Relaxed structures from a DFT study of CN adsorbed on Al-terminated γ-TiAl(110)

They can include metastable forms and reference structures, such as a clean host or a free molecule. Learned potentials proposed many of the starting structures, and made any amorphous part.

A slab (Al48CNTi36), relaxed in rev-vdW-DF2 with the first 48 atoms held:
86
Lattice="12.1905 0 0 -4.0635 11.2331 0 0 0 22.5" pbc="T T F"
Al 0 1.404 6
Al 4.064 1.404 6
Al 8.127 1.404 6
Al 0 4.212 6
Al 4.064 4.212 6
Al 8.127 4.212 6
Al 0 7.021 6
Al 4.064 7.021 6
Al 8.127 7.021 6
Al 0 9.829 6
Al 4.064 9.829 6
Al 8.127 9.829 6
Ti 2.032 0 7.404
Ti 6.095 0 7.404
Ti 10.159 0 7.404
Ti 2.032 2.808 7.404
Ti 6.095 2.808 7.404
Ti 10.159 2.808 7.404
Ti -2.032 5.617 7.404
Ti 2.032 5.617 7.404
Ti 6.095 5.617 7.404
Ti -2.032 8.425 7.404
Ti 2.032 8.425 7.404
Ti 6.095 8.425 7.404
Al 0 1.404 8.808
Al 4.064 1.404 8.808
Al 8.127 1.404 8.808
Al 0 4.212 8.808
Al 4.064 4.212 8.808
Al 8.127 4.212 8.808
Al 0 7.021 8.808
Al 4.064 7.021 8.808
Al 8.127 7.021 8.808
Al 0 9.829 8.808
Al 4.064 9.829 8.808
Al 8.127 9.829 8.808
Ti 2.032 0 10.212
Ti 6.095 0 10.212
Ti 10.159 0 10.212
Ti 2.032 2.808 10.212
Ti 6.095 2.808 10.212
Ti 10.159 2.808 10.212
Ti -2.032 5.617 10.212
Ti 2.032 5.617 10.212
Ti 6.095 5.617 10.212
Ti -2.032 8.425 10.212
Ti 2.032 8.425 10.212
Ti 6.095 8.425 10.212
Al 4.105 1.405 11.63
Al 8.112 1.405 11.614
Al 0.001 4.191 11.645
Al 4.066 4.203 11.633
Al 8.122 4.232 11.611
Al -0.001 7.009 11.64
Al 4.059 7.002 11.627
Al 8.136 7.051 11.629
Al 0.006 9.827 11.631
Al 4.05 9.812 11.611
Al 8.136 9.857 11.645
Al -0.03 1.403 11.673
Ti 6.122 2.834 13.033
Ti 10.071 2.832 13.025
Ti 6.13 5.644 13.013
Ti 10.123 5.641 13.033
Ti 2.05 8.377 13.016
Ti 6.067 8.434 13.029
Ti 2.047 11.203 13.028
Ti 6 11.215 13.028
Ti 2.114 0.054 13.099
Ti 2.084 2.747 13.105
Ti 2.033 5.547 13.077
Ti -2.014 8.483 13.078
Al -0.069 4.199 14.347
Al 4.032 9.801 14.35
Al 8.081 9.863 14.339
Al 8.106 1.404 14.357
Al 4.158 4.24 14.359
Al 8.114 4.243 14.352
Al 0.006 7.001 14.355
Al 4.069 7.001 14.351
Al 8.126 7.062 14.356
Al 0.102 9.784 14.365
Al -0.503 1.41 14.612
Al 4.453 1.404 14.561
C 1.378 1.379 14.819
N 2.634 1.405 14.846

A slab (Al48CNTi36), relaxed in rev-vdW-DF2 with the first 48 atoms held:
86
Lattice="12.1905 0 0 -4.0635 11.2331 0 0 0 22.5" pbc="T T F"
Al 0 1.404 6
Al 4.064 1.404 6
Al 8.127 1.404 6
Al 0 4.212 6
Al 4.064 4.212 6
Al 8.127 4.212 6
Al 0 7.021 6
Al 4.064 7.021 6
Al 8.127 7.021 6
Al 0 9.829 6
Al 4.064 9.829 6
Al 8.127 9.829 6
Ti 2.032 0 7.404
Ti 6.095 0 7.404
Ti 10.159 0 7.404
Ti 2.032 2.808 7.404
Ti 6.095 2.808 7.404
Ti 10.159 2.808 7.404
Ti -2.032 5.617 7.404
Ti 2.032 5.617 7.404
Ti 6.095 5.617 7.404
Ti -2.032 8.425 7.404
Ti 2.032 8.425 7.404
Ti 6.095 8.425 7.404
Al 0 1.404 8.808
Al 4.064 1.404 8.808
Al 8.127 1.404 8.808
Al 0 4.212 8.808
Al 4.064 4.212 8.808
Al 8.127 4.212 8.808
Al 0 7.021 8.808
Al 4.064 7.021 8.808
Al 8.127 7.021 8.808
Al 0 9.829 8.808
Al 4.064 9.829 8.808
Al 8.127 9.829 8.808
Ti 2.032 0 10.212
Ti 6.095 0 10.212
Ti 10.159 0 10.212
Ti 2.032 2.808 10.212
Ti 6.095 2.808 10.212
Ti 10.159 2.808 10.212
Ti -2.032 5.617 10.212
Ti 2.032 5.617 10.212
Ti 6.095 5.617 10.212
Ti -2.032 8.425 10.212
Ti 2.032 8.425 10.212
Ti 6.095 8.425 10.212
Al 0.003 1.404 11.641
Al 4.042 1.41 11.628
Al 8.114 1.41 11.648
Al 0.002 4.217 11.64
Al 4.041 4.22 11.63
Al 0.013 7.025 11.645
Al 4.056 7.039 11.635
Al 8.143 6.995 11.626
Al -0.006 9.818 11.632
Al 4.067 9.845 11.64
Al 8.156 9.813 11.612
Al 8.139 4.19 11.655
Ti 6.01 0.004 13.01
Ti 6.041 2.827 13.039
Ti 6.066 5.609 13.022
Ti -2.038 8.405 13.03
Ti 6.133 8.4 12.988
Ti 6.134 11.159 13.005
Ti 2.004 2.808 13.064
Ti -2.006 5.598 13.07
Ti 2.043 5.643 13.061
Ti 2.072 8.481 13.106
Ti -2.027 11.229 13.059
Ti 10.203 2.755 13.195
Al 8.174 9.78 14.342
Al 4.047 1.41 14.368
Al 0.054 4.246 14.386
Al 4.042 4.224 14.357
Al 8.08 4.266 14.357
Al 0.008 7.046 14.366
Al 4.114 7.042 14.377
Al 8.13 7.005 14.354
Al -0.021 9.827 14.366
Al 4.175 9.902 14.412
Al 0.031 1.354 14.451
Al 7.852 1.571 14.46
C 9.938 1.296 14.592
N 9.189 0.253 15.022
